Relaxed structures from a DFT study of TiI3 adsorbed on Si/Ti-terminated C54-TiSi2(131) (axes a < b < c)

They can include metastable forms and reference structures, such as a clean host or a free molecule. Learned potentials proposed many of the starting structures, and made any amorphous part.

A slab (I3Si48Ti25), relaxed in rev-vdW-DF2 with the first 36 atoms held:
76
Lattice="11.2998 0 0 -0.3276 9.7828 0 0 0 25" pbc="T T F"
Ti 2.534 0.134 6.02
Si -0.004 1.211 6
Si 8.731 2.317 6.04
Ti 6.192 3.394 6.02
Si 3.653 4.472 6
Si 1.088 5.578 6.04
Ti 9.849 6.655 6.02
Si 7.311 7.733 6
Si 4.746 8.839 6.04
Si 6.667 0.95 6.575
Si 4.103 2.057 6.615
Ti 1.564 3.134 6.596
Si 10.325 4.211 6.575
Si 7.76 5.317 6.615
Ti 5.221 6.395 6.596
Si 2.682 7.472 6.575
Si 0.117 8.578 6.615
Ti 8.879 9.656 6.596
Si 4.083 0.167 8.302
Si 1.518 1.274 8.342
Ti 10.279 2.351 8.322
Si 7.74 3.428 8.302
Si 5.175 4.535 8.342
Ti 2.636 5.612 8.322
Si 0.098 6.689 8.302
Si 8.832 7.796 8.342
Ti 6.294 8.873 8.322
Si 8.189 1.013 8.918
Ti 5.651 2.09 8.898
Si 3.112 3.168 8.878
Si 0.547 4.274 8.918
Ti 9.308 5.351 8.898
Si 6.769 6.428 8.878
Si 4.204 7.535 8.918
Ti 1.666 8.612 8.898
Si 10.427 9.69 8.878
Si 0.527 2.374 10.616
Si 4.18 5.646 10.612
Si 7.82 8.926 10.621
Si 5.578 0.252 10.69
Ti 3.063 1.331 10.658
Si 9.253 3.518 10.693
Ti 6.701 4.585 10.679
Si 1.628 6.765 10.661
Ti 10.379 7.84 10.673
Si 7.187 2.118 11.132
Ti 9.726 1.043 11.235
Ti 2.094 4.299 11.188
Si 10.885 5.408 11.195
Si 8.274 6.521 11.245
Ti 5.742 7.567 11.19
Si 3.231 8.667 11.189
Si 4.599 3.264 11.273
Si 0.653 9.763 11.317
Si 4.69 1.292 12.916
Ti 10.806 3.565 12.892
Si 5.624 5.743 12.95
Ti 3.165 6.799 12.869
Si 9.363 8.956 12.937
Ti 7.168 0.286 12.955
Si 2.009 2.478 12.965
Si 8.304 4.666 12.992
Si 0.7 7.839 13.023
Si 8.637 2.298 13.294
Ti 6.181 3.304 13.436
Si 7.266 7.552 13.396
Si -0.006 1.112 13.489
Si 3.6 4.325 13.497
Si 1.156 5.369 13.487
Ti 9.882 6.564 13.509
Si 4.743 8.648 13.495
Ti 2.217 9.782 13.546
Ti 10.805 9.016 15.183
I 8.624 0.357 15.834
I 2.199 0.002 16.312
I 10.096 6.601 16.277

A slab (I3Si48Ti25), relaxed in rev-vdW-DF2 with the first 36 atoms held:
76
Lattice="11.2998 0 0 -0.3276 9.7828 0 0 0 25" pbc="T T F"
Ti 2.534 0.134 6.02
Si -0.004 1.211 6
Si 8.731 2.317 6.04
Ti 6.192 3.394 6.02
Si 3.653 4.472 6
Si 1.088 5.578 6.04
Ti 9.849 6.655 6.02
Si 7.311 7.733 6
Si 4.746 8.839 6.04
Si 6.667 0.95 6.575
Si 4.103 2.057 6.615
Ti 1.564 3.134 6.596
Si 10.325 4.211 6.575
Si 7.76 5.317 6.615
Ti 5.221 6.395 6.596
Si 2.682 7.472 6.575
Si 0.117 8.578 6.615
Ti 8.879 9.656 6.596
Si 4.083 0.167 8.302
Si 1.518 1.274 8.342
Ti 10.279 2.351 8.322
Si 7.74 3.428 8.302
Si 5.175 4.535 8.342
Ti 2.636 5.612 8.322
Si 0.098 6.689 8.302
Si 8.832 7.796 8.342
Ti 6.294 8.873 8.322
Si 8.189 1.013 8.918
Ti 5.651 2.09 8.898
Si 3.112 3.168 8.878
Si 0.547 4.274 8.918
Ti 9.308 5.351 8.898
Si 6.769 6.428 8.878
Si 4.204 7.535 8.918
Ti 1.666 8.612 8.898
Si 10.427 9.69 8.878
Si 0.53 2.407 10.611
Si 4.174 5.645 10.637
Si 7.834 8.916 10.624
Si 5.6 0.247 10.682
Ti 3.054 1.316 10.672
Si 9.247 3.522 10.679
Ti 6.72 4.586 10.66
Si 1.616 6.769 10.69
Ti 10.362 7.864 10.682
Ti 9.733 1.063 11.172
Si 7.236 2.137 11.164
Si 4.656 3.215 11.196
Si 10.862 5.415 11.184
Ti 5.759 7.557 11.176
Si 3.234 8.65 11.201
Si 0.96 0.032 11.254
Ti 2.09 4.305 11.344
Si 8.268 6.523 11.297
Si 0.627 7.909 12.833
Ti 7.124 0.281 12.876
Si 4.675 1.263 12.944
Ti 10.783 3.495 12.861
Si 8.348 4.55 12.908
Si 5.695 5.723 12.947
Si 1.949 2.371 12.998
Ti 3.143 6.761 12.963
Si 9.253 9.032 12.951
Ti 6.245 3.23 13.42
Si 3.814 4.134 13.353
Si 0.945 5.432 13.423
Si 11.155 1.047 13.506
Si 8.751 2.098 13.517
Ti 9.83 6.571 13.52
Si 7.245 7.598 13.484
Si 4.788 8.606 13.461
Ti 2.224 9.738 13.546
Ti 1.09 7.209 15.169
I 3.344 5.852 15.825
I 9.918 6.98 16.273
I 2.006 9.594 16.282

A slab (I3Si48Ti25), relaxed in rev-vdW-DF2 with the first 36 atoms held:
76
Lattice="11.2998 0 0 -0.3276 9.7828 0 0 0 25" pbc="T T F"
Ti 2.534 0.134 6.02
Si -0.004 1.211 6
Si 8.731 2.317 6.04
Ti 6.192 3.394 6.02
Si 3.653 4.472 6
Si 1.088 5.578 6.04
Ti 9.849 6.655 6.02
Si 7.311 7.733 6
Si 4.746 8.839 6.04
Si 6.667 0.95 6.575
Si 4.103 2.057 6.615
Ti 1.564 3.134 6.596
Si 10.325 4.211 6.575
Si 7.76 5.317 6.615
Ti 5.221 6.395 6.596
Si 2.682 7.472 6.575
Si 0.117 8.578 6.615
Ti 8.879 9.656 6.596
Si 4.083 0.167 8.302
Si 1.518 1.274 8.342
Ti 10.279 2.351 8.322
Si 7.74 3.428 8.302
Si 5.175 4.535 8.342
Ti 2.636 5.612 8.322
Si 0.098 6.689 8.302
Si 8.832 7.796 8.342
Ti 6.294 8.873 8.322
Si 8.189 1.013 8.918
Ti 5.651 2.09 8.898
Si 3.112 3.168 8.878
Si 0.547 4.274 8.918
Ti 9.308 5.351 8.898
Si 6.769 6.428 8.878
Si 4.204 7.535 8.918
Ti 1.666 8.612 8.898
Si 10.427 9.69 8.878
Si 0.522 2.375 10.621
Si 4.179 5.643 10.615
Si 7.825 8.917 10.621
Si 5.589 0.258 10.684
Ti 3.06 1.331 10.659
Si 9.252 3.523 10.69
Ti 6.704 4.593 10.672
Si 1.624 6.766 10.663
Ti 10.358 7.855 10.712
Ti 9.729 1.038 11.237
Si 7.223 2.152 11.171
Ti 2.099 4.293 11.184
Si 10.887 5.409 11.197
Ti 5.741 7.561 11.175
Si 3.234 8.664 11.186
Si 4.611 3.259 11.279
Si 8.262 6.521 11.267
Si 0.649 9.769 11.325
Ti 7.13 0.282 12.88
Si 4.683 1.281 12.89
Ti 10.794 3.549 12.896
Si 8.329 4.582 12.921
Ti 3.163 6.789 12.869
Si 2.007 2.485 12.984
Si 5.641 5.739 12.966
Si 0.698 7.825 13.012
Si 9.314 8.993 13.053
Si 7.215 7.59 13.449
Si -0.003 1.08 13.484
Si 8.66 2.184 13.451
Ti 6.2 3.271 13.451
Si 3.616 4.317 13.496
Si 1.159 5.345 13.482
Ti 9.872 6.555 13.512
Si 4.78 8.604 13.498
Ti 2.227 9.767 13.546
Ti 10.922 9 15.279
I 10.069 6.571 16.24
I 2.082 9.609 16.291
I 9.641 0.711 16.719

A slab (I3Si48Ti25), relaxed in rev-vdW-DF2 with the first 36 atoms held:
76
Lattice="11.2998 0 0 -0.3276 9.7828 0 0 0 25" pbc="T T F"
Ti 2.534 0.134 6.02
Si -0.004 1.211 6
Si 8.731 2.317 6.04
Ti 6.192 3.394 6.02
Si 3.653 4.472 6
Si 1.088 5.578 6.04
Ti 9.849 6.655 6.02
Si 7.311 7.733 6
Si 4.746 8.839 6.04
Si 6.667 0.95 6.575
Si 4.103 2.057 6.615
Ti 1.564 3.134 6.596
Si 10.325 4.211 6.575
Si 7.76 5.317 6.615
Ti 5.221 6.395 6.596
Si 2.682 7.472 6.575
Si 0.117 8.578 6.615
Ti 8.879 9.656 6.596
Si 4.083 0.167 8.302
Si 1.518 1.274 8.342
Ti 10.279 2.351 8.322
Si 7.74 3.428 8.302
Si 5.175 4.535 8.342
Ti 2.636 5.612 8.322
Si 0.098 6.689 8.302
Si 8.832 7.796 8.342
Ti 6.294 8.873 8.322
Si 8.189 1.013 8.918
Ti 5.651 2.09 8.898
Si 3.112 3.168 8.878
Si 0.547 4.274 8.918
Ti 9.308 5.351 8.898
Si 6.769 6.428 8.878
Si 4.204 7.535 8.918
Ti 1.666 8.612 8.898
Si 10.427 9.69 8.878
Si 0.529 2.386 10.611
Si 4.175 5.646 10.609
Si 1.629 6.755 10.646
Si 7.833 8.918 10.615
Si 5.586 0.251 10.672
Ti 3.069 1.335 10.658
Si 9.257 3.54 10.702
Ti 6.704 4.601 10.686
Ti 10.35 7.844 10.711
Si 7.204 2.147 11.141
Ti 2.094 4.303 11.202
Si 10.881 5.405 11.227
Ti 5.744 7.563 11.171
Si 3.241 8.655 11.18
Si 0.698 9.713 11.207
Ti 9.728 1.059 11.276
Si 4.6 3.272 11.283
Si 8.269 6.518 11.272
Ti 7.114 0.263 12.863
Si 4.682 1.275 12.87
Ti 10.798 3.51 12.938
Ti 3.146 6.782 12.862
Si 2.058 2.505 13.003
Si 8.304 4.625 13.004
Si 5.623 5.753 12.97
Si 0.695 7.796 13.02
Si 9.29 8.988 13.05
Si 0.158 0.954 13.249
Si 8.543 2.22 13.36
Ti 6.164 3.282 13.439
Si 3.626 4.342 13.525
Si 1.134 5.341 13.517
Si 7.19 7.583 13.47
Si 4.777 8.588 13.494
Ti 2.235 9.743 13.517
Ti 9.858 6.578 13.551
Ti -0.298 9.055 15.164
I 10.453 1.924 15.815
I 9.869 6.873 16.331
I 2.152 9.525 16.282

A slab (I3Si48Ti25), relaxed in rev-vdW-DF2 with the first 36 atoms held:
76
Lattice="11.2998 0 0 -0.3276 9.7828 0 0 0 25" pbc="T T F"
Ti 2.534 0.134 6.02
Si -0.004 1.211 6
Si 8.731 2.317 6.04
Ti 6.192 3.394 6.02
Si 3.653 4.472 6
Si 1.088 5.578 6.04
Ti 9.849 6.655 6.02
Si 7.311 7.733 6
Si 4.746 8.839 6.04
Si 6.667 0.95 6.575
Si 4.103 2.057 6.615
Ti 1.564 3.134 6.596
Si 10.325 4.211 6.575
Si 7.76 5.317 6.615
Ti 5.221 6.395 6.596
Si 2.682 7.472 6.575
Si 0.117 8.578 6.615
Ti 8.879 9.656 6.596
Si 4.083 0.167 8.302
Si 1.518 1.274 8.342
Ti 10.279 2.351 8.322
Si 7.74 3.428 8.302
Si 5.175 4.535 8.342
Ti 2.636 5.612 8.322
Si 0.098 6.689 8.302
Si 8.832 7.796 8.342
Ti 6.294 8.873 8.322
Si 8.189 1.013 8.918
Ti 5.651 2.09 8.898
Si 3.112 3.168 8.878
Si 0.547 4.274 8.918
Ti 9.308 5.351 8.898
Si 6.769 6.428 8.878
Si 4.204 7.535 8.918
Ti 1.666 8.612 8.898
Si 10.427 9.69 8.878
Si 0.521 2.376 10.622
Si 4.178 5.643 10.615
Si 7.824 8.917 10.621
Si 5.59 0.258 10.684
Ti 3.059 1.331 10.661
Si 9.252 3.522 10.689
Ti 6.704 4.592 10.672
Si 1.622 6.767 10.665
Ti 10.357 7.857 10.714
Ti 9.73 1.037 11.232
Si 7.224 2.151 11.17
Ti 2.098 4.294 11.184
Si 10.886 5.409 11.196
Ti 5.74 7.561 11.176
Si 3.235 8.664 11.187
Si 4.61 3.259 11.278
Si 8.261 6.521 11.267
Si 0.648 9.769 11.324
Ti 7.128 0.283 12.882
Si 4.683 1.282 12.889
Ti 10.793 3.55 12.896
Si 8.329 4.581 12.919
Ti 3.162 6.79 12.87
Si 2.006 2.484 12.984
Si 5.64 5.738 12.967
Si 0.696 7.828 13.011
Si 9.312 8.996 13.055
Si 8.666 2.18 13.447
Si 7.216 7.591 13.448
Si -0.01 1.084 13.488
Ti 6.202 3.27 13.451
Si 3.614 4.317 13.495
Si 1.157 5.347 13.481
Ti 9.871 6.555 13.511
Si 4.779 8.604 13.499
Ti 2.227 9.768 13.546
Ti 10.907 9.012 15.285
I 10.064 6.572 16.237
I 2.073 9.616 16.289
I 9.637 0.707 16.75
